Relaxed surfaces of Sc3Fe4Ge4 (Immm)

Miller indices refer to the conventional cell with roughly a = 4.0 Å, b = 6.7 Å, c = 12.9 Å. A slab's termination, or an adsorbate's site, needn't be the most stable one. Unless it was free, the lattice is the bulk crystal's, which may come from another functional.

A (121) slab (32 Fe, 32 Ge and 24 Sc atoms), relaxed in RPBE with the first 44 atoms held:
88
Lattice="9.5303 0 0 3.9263 14.72 0 0 0 24.1464" pbc="T T F"
Fe 9.548 5.165 9.995
Fe 11.511 12.525 9.995
Ge 2.173 4.004 10.23
Ge 4.136 11.364 10.23
Sc 7.037 6.776 10.482
Ge 4.165 7.267 10.538
Sc 9 14.136 10.482
Ge 6.128 14.627 10.538
Fe 3.492 1.983 10.704
Fe 5.455 9.343 10.704
Sc 9.706 1.95 10.801
Sc 11.669 9.31 10.801
Fe 6.389 1.917 10.897
Fe 8.352 9.277 10.897
Ge 7.68 3.993 11.063
Sc 4.808 4.484 11.119
Ge 9.643 11.353 11.063
Sc 6.771 11.844 11.119
Ge 9.672 7.256 11.371
Ge 11.635 14.616 11.371
Fe 2.296 6.095 11.606
Fe 4.259 13.455 11.606
Fe 2.599 3.362 12.54
Fe 4.562 10.722 12.54
Ge 4.754 2.2 12.775
Ge 6.717 9.56 12.775
Sc 9.617 4.972 13.028
Sc 11.581 12.332 13.028
Ge 6.745 5.463 13.083
Ge 8.709 12.823 13.083
Fe 6.073 0.18 13.249
Fe 8.036 7.54 13.249
Sc 2.756 0.147 13.346
Sc 4.72 7.507 13.346
Fe 8.97 0.114 13.442
Fe 10.933 7.474 13.442
Ge 0.73 2.19 13.608
Ge 2.694 9.55 13.608
Sc 7.389 2.681 13.664
Sc 9.352 10.041 13.664
Ge 2.722 5.453 13.916
Ge 4.685 12.813 13.916
Fe 4.877 4.291 14.151
Fe 6.84 11.651 14.151
Ge 9.181 5.772 7.594
Ge 11.144 13.132 7.594
Fe 7.113 6.887 7.754
Fe 9.076 14.247 7.754
Ge 9.21 1.654 7.917
Ge 11.174 9.014 7.917
Sc 2.502 1.322 8.135
Sc 4.465 8.682 8.135
Fe 10.356 3.725 8.222
Fe 12.319 11.085 8.222
Ge 5.034 5.788 8.268
Ge 6.997 13.148 8.268
Sc 7.257 3.758 8.408
Sc 9.22 11.118 8.408
Fe 3.776 3.728 8.468
Fe 5.739 11.088 8.468
Ge 5.171 1.792 8.735
Sc 2.217 6.318 8.688
Ge 7.134 9.152 8.735
Sc 4.18 13.678 8.688
Fe 7.319 0.56 8.961
Fe 9.283 7.92 8.961
Fe 5.143 1.536 15.185
Fe 7.106 8.896 15.185
Ge 7.291 0.304 15.412
Ge 9.254 7.664 15.412
Sc 2.678 3.139 15.459
Sc 4.641 10.499 15.459
Sc 7.169 5.699 15.739
Fe 10.649 5.728 15.679
Sc 9.132 13.059 15.739
Fe 12.612 13.088 15.679
Ge 9.391 3.669 15.879
Fe 4.07 5.732 15.925
Ge 11.354 11.029 15.879
Fe 6.033 13.092 15.925
Sc 0.43 0.775 16.012
Sc 2.393 8.135 16.012
Ge 3.252 0.443 16.23
Ge 5.215 7.803 16.23
Fe 7.312 2.57 16.392
Fe 9.275 9.93 16.392
Ge 5.244 3.685 16.552
Ge 7.207 11.045 16.552

A (121) slab with N added as an adsorbate (32 Fe, 32 Ge, 1 N and 24 Sc atoms, net moment 3.6 μB), relaxed in RPBE with the first 44 atoms held:
89
Lattice="9.5303 0 0 3.9263 14.72 0 0 0 24.1464" pbc="T T F"
Ge 9.181 5.772 6.344
Ge 11.144 13.132 6.344
Fe 7.113 6.887 6.504
Fe 9.076 14.247 6.504
Ge 9.21 1.654 6.667
Ge 11.174 9.014 6.667
Sc 2.502 1.322 6.885
Sc 4.465 8.682 6.885
Fe 10.356 3.725 6.972
Ge 5.034 5.788 7.018
Fe 12.319 11.085 6.972
Ge 6.997 13.148 7.018
Fe 3.776 3.728 7.218
Sc 7.257 3.758 7.158
Fe 5.739 11.088 7.218
Sc 9.22 11.118 7.158
Sc 2.217 6.318 7.438
Sc 4.18 13.678 7.438
Ge 5.171 1.792 7.485
Ge 7.134 9.152 7.485
Fe 7.319 0.56 7.711
Fe 9.283 7.92 7.711
Fe 9.548 5.165 8.745
Fe 11.511 12.525 8.745
Ge 2.173 4.004 8.98
Ge 4.136 11.364 8.98
Sc 7.037 6.776 9.232
Sc 9 14.136 9.232
Ge 4.165 7.267 9.288
Ge 6.128 14.627 9.288
Fe 3.492 1.983 9.454
Fe 5.455 9.343 9.454
Fe 6.389 1.917 9.647
Sc 9.706 1.95 9.551
Fe 8.352 9.277 9.647
Sc 11.669 9.31 9.551
Ge 7.68 3.993 9.813
Ge 9.643 11.353 9.813
Sc 4.808 4.484 9.869
Sc 6.771 11.844 9.869
Ge 9.672 7.256 10.121
Ge 11.635 14.616 10.121
Fe 2.296 6.095 10.356
Fe 4.259 13.455 10.356
Fe 2.576 3.276 11.269
Fe 4.584 10.693 11.31
Ge 4.783 2.194 11.554
Ge 6.742 9.56 11.552
Sc 11.612 12.267 11.735
Sc 9.655 4.961 11.821
Ge 6.744 5.464 11.768
Ge 8.702 12.809 11.763
Fe 8.055 7.54 12.042
Sc 2.826 0.158 12.073
Fe 6.147 0.179 12.117
Sc 4.741 7.526 12.095
Fe 10.958 7.465 12.215
Fe 8.857 0.063 12.289
Ge 0.709 2.155 12.417
Sc 7.431 2.686 12.437
Ge 2.711 9.576 12.379
Ge 2.839 5.378 12.529
Sc 9.358 10.017 12.516
Ge 4.761 12.832 12.551
Fe 6.835 11.667 12.899
Fe 4.957 4.254 12.971
Fe 7.097 8.86 13.948
Fe 5.184 1.673 13.964
Sc 2.685 3.139 14.212
Ge 9.283 7.599 14.189
Ge 7.291 0.487 14.348
Fe 12.433 13.17 14.31
Fe 10.842 5.729 14.41
Sc 9.239 13.145 14.407
Sc 7.081 5.753 14.455
Sc 4.594 10.805 14.469
Ge 11.287 11.065 14.54
Ge 9.427 3.697 14.612
Fe 3.965 5.803 14.636
Sc 2.397 8.25 14.81
Fe 6.253 13.088 14.767
Sc 0.521 0.63 14.855
Ge 3.334 0.5 14.974
Ge 5.156 7.897 14.99
N 4.487 13.135 15.104
Fe 7.279 2.779 15.153
Fe 9.394 9.789 15.242
Ge 7.434 11.026 15.175
Ge 5.157 3.798 15.411

A (121) slab (32 Fe, 32 Ge and 24 Sc atoms), relaxed in RPBE with the first 44 atoms held:
88
Lattice="9.5303 0 0 3.9263 14.72 0 0 0 24.1464" pbc="T T F"
Ge 9.181 5.772 6.344
Ge 11.144 13.132 6.344
Fe 7.113 6.887 6.504
Fe 9.076 14.247 6.504
Ge 9.21 1.654 6.667
Ge 11.174 9.014 6.667
Sc 2.502 1.322 6.885
Sc 4.465 8.682 6.885
Fe 10.356 3.725 6.972
Ge 5.034 5.788 7.018
Fe 12.319 11.085 6.972
Ge 6.997 13.148 7.018
Fe 3.776 3.728 7.218
Sc 7.257 3.758 7.158
Fe 5.739 11.088 7.218
Sc 9.22 11.118 7.158
Sc 2.217 6.318 7.438
Sc 4.18 13.678 7.438
Ge 5.171 1.792 7.485
Ge 7.134 9.152 7.485
Fe 7.319 0.56 7.711
Fe 9.283 7.92 7.711
Fe 9.548 5.165 8.745
Fe 11.511 12.525 8.745
Ge 2.173 4.004 8.98
Ge 4.136 11.364 8.98
Sc 7.037 6.776 9.232
Sc 9 14.136 9.232
Ge 4.165 7.267 9.288
Ge 6.128 14.627 9.288
Fe 3.492 1.983 9.454
Fe 5.455 9.343 9.454
Fe 6.389 1.917 9.647
Sc 9.706 1.95 9.551
Fe 8.352 9.277 9.647
Sc 11.669 9.31 9.551
Ge 7.68 3.993 9.813
Ge 9.643 11.353 9.813
Sc 4.808 4.484 9.869
Sc 6.771 11.844 9.869
Ge 9.672 7.256 10.121
Ge 11.635 14.616 10.121
Fe 2.296 6.095 10.356
Fe 4.259 13.455 10.356
Fe 2.594 3.322 11.267
Fe 4.56 10.686 11.268
Ge 4.763 2.199 11.567
Ge 6.727 9.561 11.568
Sc 9.645 4.968 11.803
Ge 6.744 5.457 11.771
Sc 11.607 12.325 11.8
Ge 8.708 12.819 11.77
Sc 2.781 0.154 12.073
Fe 6.09 0.185 12.055
Sc 4.744 7.516 12.072
Fe 8.048 7.544 12.055
Fe 8.954 0.114 12.219
Fe 10.925 7.475 12.216
Ge 0.726 2.203 12.364
Sc 7.427 2.649 12.444
Ge 2.691 9.565 12.365
Sc 9.391 10.01 12.45
Ge 2.812 5.417 12.559
Ge 4.769 12.78 12.564
Fe 4.939 4.268 12.954
Fe 6.898 11.636 12.95
Fe 5.157 1.544 13.978
Fe 7.12 8.894 13.978
Ge 7.308 0.313 14.226
Sc 2.697 3.146 14.185
Ge 9.277 7.668 14.22
Sc 4.661 10.506 14.187
Fe 10.78 5.754 14.397
Sc 9.105 13.078 14.45
Fe 12.731 13.117 14.394
Sc 7.146 5.714 14.451
Ge 9.416 3.72 14.622
Ge 11.379 11.081 14.626
Fe 3.996 5.739 14.661
Fe 5.962 13.099 14.665
Sc 0.427 0.844 14.808
Sc 2.393 8.206 14.81
Ge 3.231 0.447 14.967
Ge 5.196 7.802 14.966
Fe 7.311 2.637 15.131
Fe 9.28 9.987 15.135
Ge 5.22 3.717 15.361
Ge 7.19 11.072 15.351
